Relaxed structures: P42/mnm ZnF2(100) on R-3 ZnPtF6(01-12)

5 cells of ZnF2(100) on 3 of ZnPtF6(01-12), with [010] along [2-1-10]; the film is strained by +4.3% and +3.2% in the plane and −5.5% along its normal. The learned potential PET-MAD placed the film on the substrate, for up to three pairs of terminations. DFT then relaxed up to 6 Å on each side of the interface, with the rest of the substrate held and the rest of the film rigid, and the same atoms of each slab alone.

The interface (170 F, 15 Pt and 55 Zn atoms), relaxed in r2SCAN+rVV10:
240
Lattice="4.8846 0 0 0 16.1557 0 0 0 50.4" pbc="T T F"
F 3.167 4.907 7.178
F 3.167 10.292 7.178
F 3.167 15.677 7.178
F 0.874 0.302 8.35
F 1.583 2.999 8.33
F 0.874 5.687 8.35
F 1.583 8.384 8.33
F 0.874 11.072 8.35
F 1.583 13.769 8.33
Pt 2.44 4.661 8.904
Pt 2.44 10.046 8.904
Pt 2.44 15.432 8.904
Zn 0.079 1.945 9.088
Zn 0.079 7.33 9.088
Zn 0.079 12.716 9.088
F 4.012 3.636 9.433
F 4.012 9.021 9.433
F 4.012 14.407 9.433
F 3.281 0.951 9.457
F 3.281 6.336 9.457
F 3.281 11.722 9.457
F 1.676 4.379 10.725
F 1.676 9.764 10.725
F 1.676 15.149 10.725
F 0.845 1.685 10.875
F 0.845 7.071 10.875
F 0.845 12.456 10.875
F 3.326 2.418 12
F 4.087 5.148 12.017
F 3.326 7.803 12
F 4.087 10.534 12.017
F 3.326 13.188 12
F 4.087 15.919 12.017
Pt 0.007 1.435 12.617
Zn 2.434 4.13 12.575
Pt 0.007 6.82 12.617
Zn 2.434 9.515 12.575
Pt 0.007 12.205 12.617
Zn 2.434 14.901 12.575
F 1.589 0.464 13.192
F 0.797 3.119 13.178
F 1.589 5.849 13.192
F 0.797 8.504 13.178
F 1.589 11.234 13.192
F 0.797 13.889 13.178
F 4.093 1.187 14.369
F 3.234 3.893 14.437
F 4.093 6.572 14.369
F 3.234 9.278 14.437
F 4.093 11.957 14.369
F 3.234 14.663 14.437
F 1.645 1.961 15.628
F 0.853 4.616 15.614
F 1.645 7.346 15.628
F 0.853 10.001 15.614
F 1.645 12.731 15.628
F 0.853 15.386 15.614
Zn 0 0.955 16.205
Pt 2.442 3.647 16.205
Zn 0 6.34 16.205
Pt 2.442 9.033 16.205
Zn 0 11.725 16.205
Pt 2.442 14.418 16.205
F 4.031 2.679 16.796
F 3.24 5.334 16.781
F 4.031 8.064 16.796
F 3.24 10.719 16.781
F 4.031 13.449 16.796
F 3.24 16.104 16.781
F 0.791 0.723 18.041
F 1.651 3.402 17.973
F 0.791 6.108 18.041
F 1.651 8.787 17.973
F 0.791 11.493 18.041
F 1.651 14.172 17.973
F 3.296 1.446 19.217
F 4.087 4.176 19.232
F 3.296 6.831 19.217
F 4.087 9.561 19.232
F 3.296 12.216 19.217
F 4.087 14.947 19.232
Pt 4.881 0.476 19.799
Zn 2.439 3.165 19.79
Pt 4.882 5.857 19.799
Zn 2.439 8.553 19.8
Pt 4.883 11.243 19.807
Zn 2.433 13.939 19.795
F 0.786 2.164 20.349
F 1.579 4.887 20.377
F 0.798 7.532 20.379
F 1.572 10.269 20.396
F 0.799 12.913 20.386
F 1.576 15.662 20.379
F 4.121 0.23 21.57
F 3.213 2.915 21.629
F 4.099 5.593 21.557
F 3.188 8.361 21.647
F 4.134 10.99 21.588
F 3.196 13.703 21.615
F 1.645 1.064 22.725
F 0.826 3.641 22.77
F 1.642 6.341 22.842
F 0.874 14.402 22.848
F 1.684 11.749 22.933
F 0.863 9.021 22.979
Zn 0.047 0.004 23.402
Pt 2.421 2.71 23.382
Zn 0.005 5.304 23.413
Pt 2.465 8.007 23.419
Pt 2.481 13.467 23.407
Zn 0 10.76 23.457
F 4.07 7.026 23.878
F 4.09 12.529 23.942
F 3.25 15.183 23.885
F 3.993 1.767 24.014
F 3.182 4.388 23.992
F 3.259 9.677 24.03
F 0.951 0.14 25.086
F 1.722 2.587 25.201
F 1.819 7.624 25.199
F 1.9 13.203 25.237
F 0.369 4.978 25.415
F 0.349 10.88 25.461
F 4.405 8.084 26.216
F 4.424 14.239 26.189
Zn 0.609 6.523 26.606
Zn 0.537 12.658 26.599
Zn 0.765 3.278 26.744
Zn 0.621 15.776 26.837
Zn 0.624 9.523 26.861
F 1.441 1.521 27.551
F 1.619 4.836 27.58
F 1.563 11.157 27.605
F 1.619 7.956 27.692
F 1.643 14.314 27.663
F 3.972 3.14 27.754
F 4.064 6.246 28.019
F 3.951 16.114 27.997
F 4.049 12.612 28.086
F 4.025 9.641 28.177
Zn 3.174 14.35 28.845
Zn 3.025 1.489 28.881
Zn 3.114 4.728 28.917
Zn 3.167 7.919 28.896
Zn 3.025 11.165 29.035
F 2.195 3.109 29.756
F 2.212 6.317 29.848
F 2.155 9.521 29.845
F 2.147 16.031 29.791
F 2.192 12.802 29.866
F 4.598 1.514 30.187
F 4.652 4.665 30.191
F 4.636 7.902 30.218
F 4.623 14.413 30.186
F 4.606 11.164 30.303
Zn 0.655 3.082 31.124
Zn 0.655 6.313 31.124
Zn 0.655 9.544 31.124
Zn 0.655 12.775 31.124
Zn 0.655 16.006 31.124
F 1.578 1.47 32.028
F 1.578 4.702 32.028
F 1.578 7.933 32.028
F 1.578 11.164 32.028
F 1.578 14.395 32.028
F 4.021 3.086 32.435
F 4.021 6.317 32.435
F 4.021 9.549 32.435
F 4.021 12.78 32.435
F 4.021 16.011 32.435
Zn 3.099 1.465 33.337
Zn 3.099 4.696 33.337
Zn 3.099 7.928 33.337
Zn 3.099 11.159 33.337
Zn 3.099 14.39 33.337
F 2.177 3.074 34.241
F 2.177 6.305 34.241
F 2.177 9.537 34.241
F 2.177 12.768 34.241
F 2.177 15.999 34.241
F 4.62 1.46 34.645
F 4.62 4.691 34.645
F 4.62 7.922 34.645
F 4.62 11.154 34.645
F 4.62 14.385 34.645
Zn 0.655 3.082 35.548
Zn 0.655 6.313 35.548
Zn 0.655 9.544 35.548
Zn 0.655 12.775 35.548
Zn 0.655 16.006 35.548
F 1.578 1.47 36.451
F 1.578 4.702 36.451
F 1.578 7.933 36.451
F 1.578 11.164 36.451
F 1.578 14.395 36.451
F 4.021 3.086 36.858
F 4.021 6.317 36.858
F 4.021 9.549 36.858
F 4.021 12.78 36.858
F 4.021 16.011 36.858
Zn 3.099 1.465 37.761
Zn 3.099 4.696 37.761
Zn 3.099 7.928 37.761
Zn 3.099 11.159 37.761
Zn 3.099 14.39 37.761
F 2.183 3.079 38.67
F 2.183 6.31 38.67
F 2.183 9.541 38.67
F 2.183 12.772 38.67
F 2.183 16.003 38.67
F 4.621 1.469 39.072
F 4.621 4.7 39.072
F 4.621 7.931 39.072
F 4.621 11.162 39.072
F 4.621 14.393 39.072
Zn 0.657 3.083 39.98
Zn 0.657 6.314 39.98
Zn 0.657 9.545 39.98
Zn 0.657 12.777 39.98
Zn 0.657 16.008 39.98
F 1.588 1.467 40.882
F 1.588 4.698 40.882
F 1.588 7.929 40.882
F 1.588 11.16 40.882
F 1.588 14.391 40.882
F 4.114 3.086 41.357
F 4.114 6.317 41.357
F 4.114 9.548 41.357
F 4.114 12.78 41.357
F 4.114 16.011 41.357
Zn 3.048 1.449 42.243
Zn 3.048 4.68 42.243
Zn 3.048 7.911 42.243
Zn 3.048 11.142 42.243
Zn 3.048 14.374 42.243
F 2.506 3.06 43.192
F 2.506 6.291 43.192
F 2.506 9.522 43.192
F 2.506 12.753 43.192
F 2.506 15.984 43.192

The strained slab of P42/mnm ZnF2(100) alone (80 F and 40 Zn atoms), relaxed in r2SCAN+rVV10:
120
Lattice="4.8846 0 0 0 16.1557 0 0 0 30.72" pbc="T T F"
F 0.074 1.433 6.621
F 0.073 4.664 6.621
F 0.074 7.895 6.621
F 0.073 11.127 6.622
F 0.074 14.357 6.622
Zn 0.595 3.052 7.577
Zn 0.595 6.283 7.578
Zn 0.595 9.515 7.578
Zn 0.595 12.746 7.578
Zn 0.595 15.977 7.578
F 1.68 1.457 8.455
F 1.68 4.689 8.454
F 1.679 7.92 8.455
F 1.679 11.151 8.456
F 1.679 14.382 8.456
F 4.031 3.067 8.929
F 4.031 6.297 8.931
F 4.032 9.529 8.931
F 4.033 12.759 8.931
F 4.032 15.991 8.931
Zn 3.098 1.453 9.835
Zn 3.098 4.683 9.835
Zn 3.098 7.915 9.835
Zn 3.098 11.146 9.835
Zn 3.098 14.377 9.834
F 2.178 3.069 10.736
F 2.178 6.301 10.736
F 2.177 9.533 10.735
F 2.177 12.764 10.735
F 2.177 15.994 10.734
F 4.624 1.452 11.133
F 4.624 4.684 11.133
F 4.625 7.915 11.132
F 4.625 11.146 11.132
F 4.625 14.377 11.132
Zn 0.656 3.068 12.038
Zn 0.656 6.299 12.038
Zn 0.656 9.53 12.038
Zn 0.656 12.761 12.038
Zn 0.656 15.992 12.038
F 1.579 1.457 12.941
F 1.579 4.688 12.941
F 1.579 7.919 12.941
F 1.579 11.15 12.941
F 1.579 14.382 12.941
F 4.022 3.073 13.349
F 4.022 6.304 13.349
F 4.022 9.535 13.349
F 4.022 12.766 13.349
F 4.022 15.997 13.349
Zn 3.1 1.452 14.251
Zn 3.1 4.683 14.251
Zn 3.1 7.914 14.251
Zn 3.1 11.145 14.251
Zn 3.1 14.376 14.251
F 2.179 3.061 15.155
F 2.179 6.292 15.155
F 2.179 9.523 15.155
F 2.179 12.754 15.155
F 2.179 15.985 15.155
F 4.621 1.447 15.559
F 4.621 4.678 15.559
F 4.621 7.909 15.559
F 4.621 11.14 15.559
F 4.621 14.371 15.559
Zn 0.656 3.068 16.462
Zn 0.656 6.299 16.462
Zn 0.656 9.53 16.462
Zn 0.656 12.761 16.462
Zn 0.656 15.992 16.462
F 1.579 1.457 17.365
F 1.579 4.688 17.365
F 1.579 7.919 17.365
F 1.579 11.15 17.365
F 1.579 14.382 17.365
F 4.022 3.073 17.772
F 4.022 6.304 17.772
F 4.022 9.535 17.772
F 4.022 12.766 17.772
F 4.022 15.997 17.772
Zn 3.1 1.452 18.674
Zn 3.1 4.683 18.674
Zn 3.1 7.914 18.674
Zn 3.1 11.145 18.674
Zn 3.1 14.376 18.674
F 2.184 3.065 19.584
F 2.184 6.297 19.584
F 2.184 9.528 19.584
F 2.184 12.759 19.584
F 2.184 15.99 19.584
F 4.623 1.455 19.986
F 4.623 4.686 19.986
F 4.623 7.917 19.986
F 4.623 11.149 19.986
F 4.623 14.38 19.986
Zn 0.658 3.07 20.893
Zn 0.658 6.301 20.893
Zn 0.658 9.532 20.893
Zn 0.658 12.763 20.893
Zn 0.658 15.994 20.893
F 1.589 1.453 21.796
F 1.589 4.684 21.796
F 1.589 7.915 21.796
F 1.589 11.147 21.796
F 1.589 14.378 21.796
F 4.115 3.073 22.271
F 4.115 6.304 22.271
F 4.115 9.535 22.271
F 4.115 12.766 22.271
F 4.115 15.997 22.271
Zn 3.05 1.436 23.157
Zn 3.05 4.667 23.157
Zn 3.05 7.898 23.157
Zn 3.05 11.129 23.157
Zn 3.05 14.36 23.157
F 2.507 3.046 24.106
F 2.507 6.277 24.106
F 2.507 9.509 24.106
F 2.507 12.74 24.106
F 2.507 15.971 24.106
